Relaxed structures from a DFT study of the reaction Si-H + H2O → Si-OH + H2 of one molecule with one Si-H bond in hydrogenated amorphous silicon nitride (SiN:H) with 20% H (modelled as Si44N62H26)

They can include metastable forms, forms that only their symmetry keeps from distorting, and reference structures, such as a clean host or a free molecule. Many lattices were held, and may come from another functional. Learned potentials proposed many of the starting structures, and made any amorphous part.

A cell of the film after the reaction, with the volatile product taken out (26 H, 62 N, 1 O and 44 Si atoms), relaxed in r2SCAN+rVV10:
133
Lattice="11.0568 -0.1076 -0.2274 -0.1073 10.9765 0.3192 -0.229 0.3193 11.3428" pbc="T T T"
Si 3.028 9.065 0.302
H 2.933 6.716 0.436
N 1.814 1.203 0.506
N 5.547 1.486 0.715
N 4.355 10.029 0.746
N 3.566 7.459 0.751
Si 4.722 2.97 0.93
N 8.619 0.872 0.984
N 8.868 3.985 1.014
N 6.079 4.08 0.967
H 1.274 4.442 1.162
Si 0.719 10.834 1.161
N 0.762 3.587 1.388
N 1.785 9.495 1.429
Si 6.964 0.938 1.537
Si 1.914 2.347 1.76
H 10.12 8.799 1.815
Si 10.338 3.904 1.894
N 3.405 3.174 2
Si 7.446 3.698 2.026
N 10.971 0.13 2.092
N 10.734 8.026 2.057
H 5.079 5.216 2.323
H 6.592 6.417 2.254
N 6.568 10.318 2.294
Si 4.913 9.965 2.417
Si 9.546 1.03 2.465
Si 3.852 7.145 2.474
H 7.315 9.664 2.489
N 10.653 5.346 2.737
N 7.059 2.116 2.793
Si 1.278 8.572 2.762
N 4.282 5.541 2.88
N 9.927 2.661 3.036
N 2.276 7.233 3.076
N 4.46 0.201 3.182
Si 10.143 6.918 3.158
N 4.886 8.382 3.169
N 1.958 1.482 3.267
Si 3.452 4.155 3.449
N 7.852 4.565 3.466
Si 7.242 6.151 3.551
N 8.554 7.278 3.625
Si 0.938 0.184 3.723
N 8.773 0.347 3.886
Si 3.493 1.365 3.997
H 2.256 7.017 4.068
N 1.272 9.493 4.237
Si 9.124 3.576 4.289
N 1.958 4.485 4.332
H 5.028 10.988 4.267
Si 7.394 1.397 4.374
N 4.248 2.956 4.468
Si 0.458 5.322 4.459
N 0.239 7.006 4.844
Si 5.641 8.213 4.783
N 6.141 6.568 4.879
H 1.888 3.699 4.986
N 10.312 4.424 5.216
Si 8.545 7.938 5.228
N 0.312 0.438 5.348
N 8.186 2.587 5.309
N 7.143 8.965 5.342
N 3.14 0.617 5.512
N 6.162 0.581 5.48
N 9.91 8.951 5.45
Si 9.642 10.659 5.495
Si 0.515 8.574 5.575
H 3.611 8.92 5.707
Si 4.721 3.672 6.009
N 4.588 8.804 5.987
H 3.803 4.81 6.082
N 8.431 6.476 6.206
N 6.295 4.325 6.399
Si 6.746 6.026 6.447
Si 4.584 0.847 6.459
Si 7.034 10.24 6.5
Si 9.671 5.325 6.55
Si 1.602 10.975 6.66
Si 7.585 3.253 6.764
N 8.63 10.833 6.865
N 1.436 9.163 7.046
N 4.477 2.408 7.188
N 8.768 4.233 7.507
H 0.833 5.625 7.563
H 3.972 5.506 7.745
N -0.086 6.045 7.68
Si 4.745 9.154 7.69
H 10.062 1.703 7.833
N 7.36 1.907 7.779
N 1.658 0.796 7.871
Si 8.803 0.918 7.868
N 6.239 6.768 7.972
N 6.421 9.682 7.996
N 4.033 10.677 8
H 9.341 3.715 8.168
H 0.739 0.878 8.305
H 2.02 3.288 8.429
N 3.71 7.994 8.472
Si 4.588 6.518 8.585
H 9.244 8.29 8.58
Si 2.02 8.517 8.685
Si 4.089 2.809 8.84
O 2.757 3.777 8.831
Si 10.54 6.447 9.034
N 9.078 7.357 8.966
Si 2.836 11.148 9.144
Si 7.41 7.077 9.326
Si 6.78 2.222 9.358
N 5.558 3.449 9.511
N 0.902 7.51 9.601
Si 6.988 10.165 9.607
N 8.551 11.084 9.719
N 3.634 1.391 9.787
N 6.235 0.574 9.934
N 2.336 9.735 9.982
N 10.167 5.122 10.112
N 8.168 2.839 10.162
N 7.39 5.576 10.224
N 4.672 5.995 10.209
N 6.9 8.543 10.245
H 0.827 7.944 10.524
Si 8.642 4.475 10.649
H -0.095 4.635 10.58
Si 5.866 4.853 10.588
Si 8.94 1.368 10.7
H 10.367 1.716 10.679
Si 4.809 0.709 10.873
H 4.434 6.71 10.909
H 2.047 1.689 10.954
H 3.758 3.595 11.047
H 10.614 10.591 11.231
H 7.02 8.413 11.252

A cell of the film after the reaction, with the volatile product taken out (26 H, 62 N, 1 O and 44 Si atoms), relaxed in r2SCAN+rVV10:
133
Lattice="11.0568 -0.1076 -0.2274 -0.1073 10.9765 0.3192 -0.229 0.3193 11.3428" pbc="T T T"
Si 3.03 9.074 0.295
H 2.909 6.73 0.45
N 1.812 1.205 0.489
N 5.551 1.484 0.709
N 3.567 7.461 0.74
N 4.362 10.03 0.734
Si 4.728 2.964 0.931
N 8.625 0.874 0.976
N 8.868 3.986 1.002
N 6.078 4.083 0.952
H 1.28 4.457 1.197
Si 0.715 10.832 1.161
N 0.767 3.59 1.368
N 1.794 9.507 1.433
Si 6.969 0.936 1.526
Si 1.917 2.347 1.748
H 10.127 8.791 1.802
Si 10.339 3.901 1.882
N 3.405 3.18 1.991
Si 7.447 3.7 2.014
N 10.742 8.019 2.041
N 10.961 0.11 2.093
H 6.595 6.42 2.244
H 5.085 5.215 2.321
N 6.578 10.313 2.28
Si 4.923 9.963 2.402
Si 9.546 1.025 2.461
Si 3.859 7.146 2.466
H 7.327 9.662 2.479
N 10.659 5.34 2.727
N 7.062 2.116 2.781
Si 1.283 8.57 2.756
N 4.285 5.541 2.875
N 9.929 2.659 3.024
Si 10.15 6.915 3.147
N 2.281 7.23 3.063
N 4.476 0.2 3.168
N 1.969 1.458 3.236
N 4.892 8.382 3.16
Si 3.453 4.155 3.443
N 7.853 4.566 3.453
Si 7.247 6.154 3.54
N 8.561 7.279 3.615
Si 0.94 0.173 3.714
N 8.77 0.348 3.882
Si 3.5 1.357 3.98
H 2.256 7.005 4.053
N 1.277 9.485 4.232
Si 9.124 3.575 4.277
N 1.958 4.48 4.325
H 5.039 10.987 4.257
Si 7.391 1.399 4.366
N 4.25 2.952 4.456
Si 0.459 5.316 4.454
N 0.242 7.002 4.832
Si 5.646 8.216 4.777
N 6.148 6.571 4.871
H 1.905 3.713 5.004
N 10.31 4.421 5.207
Si 8.55 7.94 5.219
N 0.314 0.437 5.336
N 8.183 2.59 5.298
N 7.147 8.968 5.336
N 9.916 8.949 5.444
N 3.141 0.611 5.49
N 6.159 0.588 5.477
Si 9.645 10.657 5.487
Si 0.521 8.566 5.569
H 3.614 8.922 5.699
Si 4.716 3.678 5.996
H 3.807 4.824 6.047
N 4.591 8.806 5.981
N 8.439 6.476 6.196
N 6.292 4.326 6.392
Si 6.756 6.023 6.434
Si 4.567 0.86 6.453
Si 9.673 5.32 6.543
Si 7.035 10.248 6.493
Si 1.603 10.972 6.65
Si 7.583 3.25 6.756
N 8.633 10.832 6.858
N 1.445 9.153 7.036
N 4.446 2.426 7.178
N 8.765 4.232 7.5
H 0.803 5.519 7.59
H 3.992 5.568 7.664
N -0.075 6.032 7.669
Si 4.744 9.177 7.682
H 10.061 1.711 7.825
N 7.362 1.902 7.769
N 1.664 0.78 7.85
Si 8.809 0.917 7.86
N 6.263 6.775 7.963
N 6.419 9.692 7.99
N 4.019 10.689 7.991
H 0.783 1.129 8.216
H 9.341 3.71 8.155
Si 4.613 6.544 8.542
N 3.728 8.012 8.476
H 9.261 8.297 8.573
Si 2.027 8.523 8.678
Si 4.09 2.817 8.835
O 2.828 3.863 8.883
Si 10.552 6.442 9.02
N 9.097 7.363 8.956
Si 2.82 11.164 9.143
Si 7.43 7.083 9.316
Si 6.792 2.212 9.352
N 5.58 3.433 9.504
H 3.004 4.626 9.463
N 0.93 7.484 9.593
Si 6.99 10.168 9.601
N 8.555 11.086 9.713
N 3.638 1.403 9.77
N 6.24 0.572 9.934
N 2.335 9.738 9.978
N 8.181 2.838 10.149
N 10.166 5.127 10.105
N 7.384 5.583 10.216
N 4.62 5.941 10.159
N 6.908 8.541 10.235
H 0.857 7.911 10.519
Si 8.641 4.478 10.638
H -0.103 4.631 10.576
Si 5.866 4.837 10.564
Si 8.946 1.368 10.693
H 10.373 1.714 10.675
Si 4.801 0.718 10.86
H 1.72 1.857 10.881
H 4.398 6.667 10.859
H 3.768 3.575 11.047
H 7.031 8.412 11.242
H 10.62 10.592 11.222

A cell of the film with the gas or its products, at a minimum along the reaction's path (28 H, 62 N, 1 O and 44 Si atoms), relaxed in r2SCAN+rVV10:
135
Lattice="11.0636 -0.2972 -0.3035 -0.2843 11.68 0.162 -0.305 0.1654 11.3436" pbc="T T T"
N 9.314 0.921 0.158
Si 2.893 8.09 0.355
N 4.573 8.716 0.376
N 6.278 4.735 0.585
N 0.998 0.395 0.699
N 1.366 5.231 0.714
N 6.436 0.106 0.808
Si 4.836 0.99 0.911
N 10.361 3.425 0.983
Si 0.932 3.617 0.982
Si 1.7 10.694 1
Si 6.734 3.091 1.123
H 9.895 4.318 1.08
H 5.529 5.13 1.16
Si 10.487 8.118 1.22
H 9.136 8.657 1.424
Si 9.558 2.031 1.464
N 3.305 11.5 1.464
H 7.053 9.1 1.668
H 8.956 10.565 1.828
N 2.325 7.452 1.96
N 0.536 9.675 1.991
N 5.47 2.27 2.051
N 1.915 2.707 2.11
N 8.143 2.744 2.122
Si 1.121 6.175 2.145
N 10.614 6.635 2.087
Si 4.918 8.749 2.1
Si 1.166 1.154 2.289
N 6.429 9.407 2.43
H 7.707 5.377 2.494
Si 6.77 11.102 2.475
N 8.432 11.117 2.506
N 10.667 1.219 2.571
H 4.938 7.342 2.58
Si 3.237 11.197 3.146
H 3.738 4.276 3.198
N 3.697 9.488 3.207
N 8.367 5.211 3.259
H 7.793 8.182 3.282
Si 2.388 3.707 3.429
Si 9.482 6.493 3.438
Si 9.796 0.094 3.485
N 1.255 5.046 3.5
N 1.563 11.55 3.481
Si 2.603 8.164 3.551
Si 0.571 10.136 3.635
Si 5.81 1.731 3.696
Si 8.45 3.544 3.701
N 6.724 0.242 3.785
N 4.254 0.739 3.842
N 8.662 7.946 3.772
N 10.264 10.337 4.147
H 3.243 7.145 4.412
N 1.218 8.754 4.436
N 7.187 2.796 4.585
N 10.009 3.456 4.577
N 10.533 6.222 4.762
Si 9.111 9.215 4.817
N 9.195 0.787 4.935
N 2.347 2.741 4.864
Si 0.203 5 4.923
H 4.621 9.313 4.994
Si 3.547 1.522 5.127
Si 7.663 -0.023 5.24
H 4.833 3.472 5.265
N 5 2.467 5.361
N 7.737 9.99 5.448
H 6.893 9.404 5.51
Si 9.955 2.141 5.738
Si 0.286 7.905 5.663
O 4.981 9.099 5.879
H 4.574 8.253 6.116
N 10.111 8.584 6.056
Si 6.592 2.349 6.16
N 1.243 4.832 6.303
Si 1.812 3.237 6.439
N 3.26 0.622 6.544
H -0.111 11.523 6.468
N 6.837 0.629 6.651
H 2.658 11.336 6.681
H 9.001 2.449 6.838
N 0.444 2.276 6.867
N 1.365 7.501 6.885
H 1.794 9.991 6.857
H 6.766 3.306 7.256
N 3.243 3.164 7.461
Si 10.126 9.552 7.481
N -0.282 11.416 7.468
Si 1.545 5.967 7.553
H 7.832 9.153 7.655
Si 1.676 8.89 7.824
Si 3.501 1.488 7.982
N 3.255 5.971 8.024
Si 0.524 1.13 8.176
N 8.582 9.496 8.248
H 4.814 9.684 8.157
Si 6.297 0.047 8.322
N 5.133 1.368 8.647
Si 3.672 4.414 8.578
N 3.157 8.695 8.62
H 9.486 1.058 8.742
N 0.284 9.161 8.789
N 5.414 10.08 8.884
N 2.099 1.32 9.018
N 0.656 5.75 9.04
N 10.44 1.099 9.114
H -0.225 6.259 9.072
N 5.25 4.236 9.249
Si 3.63 7.157 9.223
H 3.215 9.454 9.309
N 7.571 0.018 9.53
N 5.271 7.139 9.786
Si 8.194 10.144 9.777
Si 5.308 2.603 9.903
N 2.646 4.202 9.923
H 7.425 5.642 9.885
H 0.111 2.927 10.213
Si 5.995 5.522 10.231
Si 2.353 2.53 10.309
Si 5.514 8.87 10.313
Si 0.008 9.406 10.421
Si 1.674 5.532 10.453
N 9.808 10.345 10.451
N 2.613 6.956 10.602
Si 10.377 0.35 10.696
H 10.535 6.827 10.739
N 7.157 9.124 10.759
N 3.947 2.118 10.932
N 6.697 2.494 10.883
N 10.343 7.804 10.92
Si 7.366 0.891 11.024
N 0.813 2.866 10.957
H 7.655 8.307 11.116
N 1.617 9.669 11.129

A cell of the film with the gas or its products, at a minimum along the reaction's path (28 H, 62 N, 1 O and 44 Si atoms), relaxed in r2SCAN+rVV10:
135
Lattice="11.0636 -0.2972 -0.3035 -0.2843 11.68 0.162 -0.305 0.1654 11.3436" pbc="T T T"
N 9.309 0.985 0.168
Si 2.888 8.147 0.386
N 4.567 8.788 0.382
N 6.277 4.805 0.594
N 0.991 0.453 0.714
N 1.365 5.294 0.735
N 6.432 0.179 0.815
Si 4.83 1.062 0.92
N 10.35 3.488 0.974
Si 0.926 3.679 0.995
Si 1.699 10.756 1.02
Si 6.732 3.161 1.131
H 9.902 4.382 1.132
H 5.522 5.195 1.163
Si 10.478 8.18 1.233
H 9.126 8.718 1.433
Si 9.553 2.096 1.472
N 3.299 11.581 1.472
H 7.046 9.173 1.674
H 8.953 10.634 1.836
N 2.33 7.504 1.998
N 0.528 9.734 2.006
N 5.466 2.344 2.06
N 1.913 2.766 2.119
N 8.14 2.809 2.135
N 10.607 6.697 2.099
Si 4.91 8.833 2.104
Si 1.117 6.235 2.168
Si 1.162 1.215 2.301
N 6.426 9.482 2.438
H 7.712 5.435 2.493
Si 6.766 11.177 2.478
N 8.429 11.183 2.516
N 10.662 1.287 2.585
H 4.967 7.414 2.557
H 3.714 4.353 3.219
N 3.676 9.558 3.177
Si 3.24 11.26 3.154
N 8.354 5.276 3.276
H 7.805 8.256 3.263
Si 2.364 3.765 3.444
Si 9.477 6.555 3.449
Si 9.794 0.157 3.494
N 1.219 5.085 3.506
N 1.562 11.612 3.491
Si 2.617 8.242 3.585
Si 0.574 10.195 3.649
Si 5.797 1.8 3.705
Si 8.441 3.606 3.715
N 6.718 0.314 3.789
N 4.246 0.812 3.849
N 8.654 8.009 3.781
H 3.946 6.561 4.237
N 10.262 10.4 4.155
N 1.224 8.819 4.458
N 7.175 2.86 4.597
N 9.992 3.519 4.599
O 3.281 7.153 4.605
N 10.523 6.288 4.776
Si 9.11 9.278 4.822
N 2.336 2.804 4.879
Si 0.19 5.064 4.941
N 9.19 0.84 4.952
Si 3.537 1.584 5.139
Si 7.65 0.047 5.241
H 4.82 3.534 5.3
H 5.999 5.599 5.338
H 6.873 9.472 5.25
N 4.988 2.528 5.383
N 7.701 10.042 5.425
Si 0.282 7.969 5.679
Si 9.946 2.202 5.756
H 5.428 5.813 5.776
N 10.1 8.656 6.067
Si 6.581 2.412 6.173
N 1.226 4.896 6.321
Si 1.804 3.306 6.454
H -0.118 11.599 6.47
N 3.258 0.681 6.557
N 6.827 0.687 6.657
H 2.531 11.444 6.708
N 0.437 2.342 6.88
H 8.991 2.499 6.857
N 1.322 7.565 6.928
H 1.79 10.042 6.861
H 6.766 3.364 7.271
N 3.235 3.236 7.476
Si 10.126 9.625 7.492
N -0.276 11.484 7.471
Si 1.532 6.032 7.573
H 7.831 9.249 7.644
Si 1.665 8.953 7.842
Si 3.495 1.56 7.992
N 3.236 6.038 8.048
Si 0.52 1.196 8.188
N 8.576 9.586 8.246
H 4.692 9.795 8.244
Si 6.287 0.118 8.334
Si 3.661 4.485 8.596
N 5.13 1.443 8.651
N 3.136 8.775 8.661
H 9.482 1.113 8.752
N 0.279 9.247 8.809
N 5.395 10.156 8.892
N 2.095 1.385 9.029
N 10.435 1.157 9.125
N 0.647 5.802 9.064
H -0.244 6.292 9.096
Si 3.618 7.225 9.238
N 5.244 4.307 9.258
H 3.108 9.482 9.409
N 7.564 0.086 9.537
N 5.261 7.207 9.795
Si 8.189 10.214 9.784
Si 5.305 2.675 9.911
N 2.642 4.265 9.945
H 7.419 5.715 9.891
H 0.114 3.014 10.223
Si 5.989 5.594 10.237
Si 2.349 2.594 10.323
Si 5.502 8.938 10.32
Si 0 9.473 10.441
Si 1.67 5.596 10.473
N 9.798 10.409 10.469
N 2.608 7.02 10.624
Si 10.374 0.414 10.709
H 10.537 6.892 10.754
N 7.149 9.19 10.756
N 3.946 2.185 10.938
N 6.695 2.565 10.89
N 10.334 7.867 10.933
Si 7.362 0.96 11.031
N 0.806 2.923 10.972
H 7.645 8.369 11.105
N 1.613 9.727 11.152

A cell of the film after the reaction, with the volatile product taken out (26 H, 62 N, 1 O and 44 Si atoms), relaxed in r2SCAN+rVV10:
133
Lattice="11.0636 -0.2972 -0.3035 -0.2843 11.68 0.162 -0.305 0.1654 11.3436" pbc="T T T"
N 9.309 0.985 0.168
Si 2.889 8.147 0.386
N 4.567 8.789 0.381
N 6.277 4.805 0.594
N 0.992 0.453 0.714
N 1.365 5.294 0.735
N 6.432 0.179 0.815
Si 4.83 1.062 0.919
N 10.35 3.489 0.975
Si 0.926 3.68 0.995
Si 1.699 10.756 1.021
Si 6.732 3.16 1.131
H 9.902 4.383 1.135
H 5.521 5.194 1.163
Si 10.48 8.181 1.234
H 9.127 8.719 1.433
Si 9.553 2.096 1.473
N 3.299 11.581 1.473
H 7.047 9.172 1.674
H 8.954 10.634 1.835
N 2.331 7.504 1.999
N 0.53 9.734 2.007
N 5.465 2.343 2.059
N 1.912 2.766 2.12
N 8.139 2.809 2.135
N 10.608 6.698 2.1
Si 4.91 8.833 2.103
Si 1.117 6.235 2.169
Si 1.162 1.214 2.301
N 6.426 9.482 2.437
H 7.716 5.435 2.489
Si 6.767 11.177 2.477
N 8.43 11.183 2.516
N 10.663 1.287 2.585
H 4.967 7.415 2.554
H 3.713 4.352 3.221
N 3.677 9.558 3.177
Si 3.241 11.26 3.154
N 8.357 5.275 3.272
H 7.807 8.257 3.262
Si 2.362 3.764 3.445
Si 9.478 6.555 3.449
Si 9.795 0.157 3.495
N 1.219 5.085 3.507
N 1.563 11.613 3.492
Si 2.619 8.242 3.585
Si 5.798 1.8 3.704
Si 8.439 3.607 3.715
Si 0.576 10.195 3.65
N 6.718 0.313 3.788
N 8.655 8.01 3.781
N 4.247 0.812 3.85
H 3.936 6.55 4.217
N 10.264 10.4 4.155
N 1.227 8.819 4.459
N 7.174 2.86 4.596
N 9.991 3.519 4.6
O 3.288 7.152 4.602
N 10.524 6.289 4.776
Si 9.111 9.279 4.821
N 2.335 2.803 4.88
Si 0.19 5.064 4.942
N 9.19 0.84 4.952
Si 3.536 1.583 5.139
Si 7.651 0.047 5.241
H 6.873 9.473 5.247
H 4.814 3.534 5.301
N 4.986 2.53 5.386
N 7.702 10.043 5.425
Si 0.283 7.969 5.679
Si 9.945 2.202 5.756
N 10.101 8.656 6.067
Si 6.581 2.412 6.173
N 1.226 4.896 6.322
Si 1.802 3.306 6.455
H -0.118 11.599 6.47
N 3.257 0.681 6.558
N 6.826 0.688 6.656
H 2.529 11.444 6.709
N 0.436 2.341 6.881
H 8.989 2.499 6.857
N 1.323 7.565 6.928
H 1.791 10.042 6.861
H 6.767 3.365 7.27
N 3.233 3.235 7.477
Si 10.127 9.625 7.492
N -0.275 11.484 7.471
Si 1.531 6.031 7.574
H 7.831 9.248 7.645
Si 1.665 8.953 7.842
Si 3.494 1.56 7.993
N 3.235 6.037 8.05
Si 0.519 1.196 8.189
N 8.577 9.586 8.246
H 4.691 9.796 8.244
Si 6.287 0.118 8.334
Si 3.66 4.485 8.597
N 5.13 1.443 8.651
N 3.136 8.775 8.662
H 9.481 1.112 8.752
N 0.28 9.247 8.809
N 5.395 10.156 8.892
N 2.094 1.385 9.03
N 10.435 1.157 9.125
N 0.646 5.803 9.065
H -0.244 6.295 9.097
Si 3.617 7.225 9.238
N 5.242 4.307 9.259
H 3.106 9.481 9.41
N 7.564 0.086 9.537
N 5.261 7.207 9.796
Si 8.19 10.215 9.784
Si 5.304 2.675 9.911
N 2.641 4.264 9.946
H 7.419 5.714 9.892
H 0.114 3.017 10.223
Si 5.989 5.594 10.238
Si 2.347 2.594 10.324
Si 5.502 8.938 10.319
Si 0.001 9.473 10.441
Si 1.67 5.596 10.473
N 9.799 10.41 10.469
N 2.609 7.02 10.625
Si 10.374 0.415 10.71
H 10.538 6.893 10.754
N 7.149 9.191 10.755
N 3.946 2.185 10.939
N 6.695 2.564 10.89
N 10.335 7.868 10.933
Si 7.362 0.96 11.031
N 0.804 2.922 10.973
H 7.646 8.37 11.105
N 1.614 9.727 11.152

A cell of the film after the reaction, with the volatile product taken out (26 H, 62 N, 1 O and 44 Si atoms), relaxed in r2SCAN+rVV10:
133
Lattice="11.0636 -0.2972 -0.3035 -0.2843 11.68 0.162 -0.305 0.1654 11.3436" pbc="T T T"
N 9.314 0.979 0.163
Si 2.9 8.149 0.388
N 4.577 8.79 0.377
N 6.283 4.802 0.588
N 0.995 0.455 0.706
N 1.371 5.296 0.736
N 6.438 0.175 0.807
Si 4.836 1.061 0.912
N 10.354 3.485 0.965
Si 0.932 3.68 0.993
Si 1.704 10.758 1.013
Si 6.739 3.159 1.125
H 9.905 4.378 1.126
H 5.539 5.201 1.167
Si 10.487 8.178 1.229
H 9.133 8.714 1.425
Si 9.559 2.093 1.466
N 3.303 11.582 1.465
H 7.061 9.166 1.677
H 8.96 10.634 1.832
N 2.345 7.504 2.003
N 0.532 9.737 1.996
N 5.474 2.339 2.051
N 1.915 2.767 2.117
N 8.146 2.806 2.128
N 10.619 6.699 2.099
Si 4.923 8.819 2.106
Si 1.132 6.238 2.172
Si 1.168 1.217 2.295
N 6.436 9.479 2.435
H 7.701 5.444 2.511
Si 6.772 11.173 2.471
N 8.435 11.183 2.512
N 10.668 1.285 2.58
H 4.965 7.408 2.554
Si 3.248 11.258 3.147
H 3.728 4.34 3.204
N 3.687 9.56 3.175
N 8.366 5.273 3.27
H 7.807 8.249 3.267
Si 2.382 3.77 3.437
Si 9.485 6.553 3.444
Si 9.8 0.156 3.49
N 1.228 5.085 3.506
N 1.569 11.612 3.483
Si 2.639 8.237 3.588
Si 0.581 10.197 3.639
Si 5.804 1.798 3.697
Si 8.445 3.605 3.709
N 6.723 0.31 3.782
N 4.251 0.813 3.843
N 8.664 8.008 3.777
N 10.271 10.4 4.151
N 1.229 8.822 4.448
N 7.183 2.854 4.59
N 9.998 3.516 4.595
O 3.357 7.135 4.555
N 10.531 6.285 4.773
Si 9.118 9.278 4.815
N 9.197 0.836 4.95
N 2.339 2.805 4.875
Si 0.195 5.059 4.934
Si 3.543 1.588 5.131
Si 7.655 0.045 5.234
H 6.882 9.469 5.236
H 4.825 3.54 5.277
N 4.992 2.535 5.375
N 7.709 10.04 5.421
H 3.08 7.147 5.485
Si 0.285 7.972 5.663
Si 9.95 2.199 5.752
N 10.112 8.653 6.063
Si 6.585 2.413 6.165
N 1.231 4.897 6.32
Si 1.81 3.303 6.449
H -0.109 11.595 6.475
N 3.265 0.685 6.551
N 6.83 0.687 6.649
H 2.531 11.452 6.7
N 0.442 2.341 6.878
H 8.996 2.497 6.854
N 1.375 7.56 6.884
H 1.797 10.042 6.855
H 6.774 3.364 7.262
N 3.24 3.237 7.473
Si 10.134 9.619 7.489
N -0.262 11.478 7.477
Si 1.523 6.025 7.58
H 7.839 9.24 7.634
Si 1.674 8.951 7.832
Si 3.502 1.561 7.987
N 3.236 6.041 8.04
Si 0.527 1.197 8.188
N 8.583 9.579 8.237
H 4.707 9.792 8.234
Si 6.294 0.118 8.327
N 5.137 1.443 8.645
Si 3.669 4.486 8.589
N 3.146 8.771 8.648
H 9.489 1.131 8.753
N 0.285 9.22 8.797
N 5.402 10.156 8.888
N 2.102 1.388 9.026
N 10.443 1.162 9.125
N 0.648 5.816 9.066
H -0.264 6.266 9.103
Si 3.624 7.224 9.238
N 5.252 4.308 9.251
H 3.126 9.485 9.389
N 7.572 0.085 9.528
N 5.267 7.206 9.791
Si 8.196 10.211 9.774
Si 5.313 2.676 9.904
N 2.652 4.273 9.939
H 7.425 5.716 9.886
H 0.112 2.982 10.227
Si 5.996 5.594 10.235
Si 2.358 2.6 10.319
Si 5.508 8.94 10.321
Si 0.012 9.463 10.433
Si 1.677 5.597 10.476
N 9.81 10.404 10.45
N 2.613 7.023 10.621
Si 10.378 0.407 10.704
N 7.156 9.19 10.749
H 10.55 6.886 10.757
N 3.954 2.188 10.931
N 6.703 2.563 10.883
N 10.343 7.862 10.929
Si 7.367 0.957 11.024
N 0.819 2.934 10.967
H 7.653 8.37 11.101
N 1.621 9.726 11.145

A cell of the film with the gas or its products, at a minimum along the reaction's path (28 H, 62 N, 1 O and 44 Si atoms), relaxed in r2SCAN+rVV10:
135
Lattice="10.9457 0.0126 0.1342 0.0137 10.8447 -0.291 0.1327 -0.2902 11.6509" pbc="T T T"
N 7.565 4.123 -0.01
Si 1.989 7.376 -0.01
N 9.828 9.159 0.035
Si 4.685 0.718 0.106
N 3.486 6.418 0.215
N 4.422 3.985 0.28
N 9.38 6.397 0.363
N 6.446 6.522 0.413
N 0.879 3.072 0.491
H 1.859 2.747 0.555
Si 6.057 3.304 0.57
H 7.931 10.803 0.697
Si 7.878 5.614 0.822
Si 10.091 7.828 1.128
Si 10.949 1.679 1.179
N 4.969 8.671 1.22
N 1.107 0.314 1.294
N 0.895 7.494 1.313
Si 3.743 5.209 1.423
H 1.679 4.218 1.625
N 4.574 0.549 1.817
Si 5.796 7.293 1.823
H 3.133 2.612 1.989
N 2.335 4.753 2.229
Si 4.353 9.874 2.315
H 9.009 2.115 2.429
N 5.768 3.17 2.353
H 9.347 7.95 2.376
H 7.429 8.736 2.426
N 7.669 5.248 2.511
N 4.961 5.872 2.522
N 10.009 2.021 2.619
Si 4.345 2.104 2.602
N 2.718 9.449 2.631
Si 1.426 10.594 2.581
Si 1.535 8.122 2.815
N 6.872 8.052 2.949
H 8.502 4.962 3.022
N 0.341 9.339 3.094
Si 6.13 4.712 3.154
H 0.089 4.984 3.502
Si 1.564 5.09 3.699
N 1.187 1.126 3.859
N 1.896 6.833 3.942
N 5.124 10.066 3.868
Si 10.406 1.419 4.199
N 3.9 1.793 4.245
H 9.419 7.384 4.327
Si 6.166 8.782 4.338
N 9.245 0.098 4.465
Si 10.291 9.569 4.544
H 4.623 7.061 4.602
Si 2.268 2.071 4.883
N 1.933 3.824 4.905
N 6.152 4.639 4.905
H 2.01 7.183 4.894
Si 5.077 0.765 4.986
N 6.633 1.495 4.993
N 9.599 8.101 5.024
N 5.43 7.422 5.122
N 7.256 9.491 5.435
Si 7.847 0.285 5.512
H 8.789 4.268 5.556
Si 6.682 3.14 5.689
H 1.26 3.933 5.673
N 10.6 1.981 5.849
N 8.341 3.39 5.797
N 0.207 10.022 5.813
Si 6.246 6.14 5.929
H 2.981 9.594 5.956
Si 8.344 8.3 6.165
N 2.05 1.266 6.492
H 0.547 7.341 6.539
H 0.276 9.283 6.505
N 4.653 0.741 6.623
N 7.8 6.71 6.55
Si 0.411 0.748 6.715
Si 9.262 2.387 6.799
O 9.989 5.308 6.837
H 5.221 8.835 6.852
Si 3.154 0.03 6.963
H 1.124 7.514 6.986
N 8.355 0.879 7.061
N 5.999 3.139 7.322
H 10.803 5.133 7.341
H 2.949 6.25 7.306
N 5.509 5.873 7.445
N 8.846 9.015 7.626
Si 8.792 5.91 7.816
Si 5.18 1.766 7.933
N 5.13 8.68 7.853
H 9.755 3.006 8.017
H 1.044 5.169 8.095
Si 8.931 -0.183 8.342
Si 6.18 4.579 8.33
N 3.069 6.575 8.271
N 10.522 0.495 8.409
Si 4.724 7.116 8.396
H 8.428 8.543 8.43
H 7.724 2.335 8.502
N 3.265 -0.183 8.668
N 6.002 0.546 8.817
N 7.857 4.811 8.769
Si 4.935 10.085 8.8
H 10.189 7.525 8.852
N 4.025 2.379 9.118
N 9.63 6.712 9.104
Si 1.936 5.663 9.166
H 1.455 9.539 9.214
N 7.921 2.291 9.495
Si 2.871 1.216 9.605
N 1.285 1.889 9.606
N 8.288 10.52 9.737
N 5.282 4.678 9.771
Si 0.155 0.641 9.852
N 0.997 10.04 9.973
Si 7.079 0.938 10.081
Si 8.51 3.744 10.071
N 2.343 4.266 10.101
N 5.079 7.321 10.057
Si 3.981 3.689 10.222
N 10.284 4.144 10.241
N 1.028 6.53 10.37
Si 0.904 3.322 10.478
Si 10.328 5.906 10.484
N 5.199 9.89 10.511
Si 5.247 5.928 10.971
H 10.773 8.933 11.046
N 3.198 0.714 11.221
Si 4.563 8.488 11.209
N 2.835 8.652 11.305
Si 2.099 10.218 11.294
Si 9.081 10.312 11.291
N 10.143 0.877 11.453
N 6.162 1.473 11.461
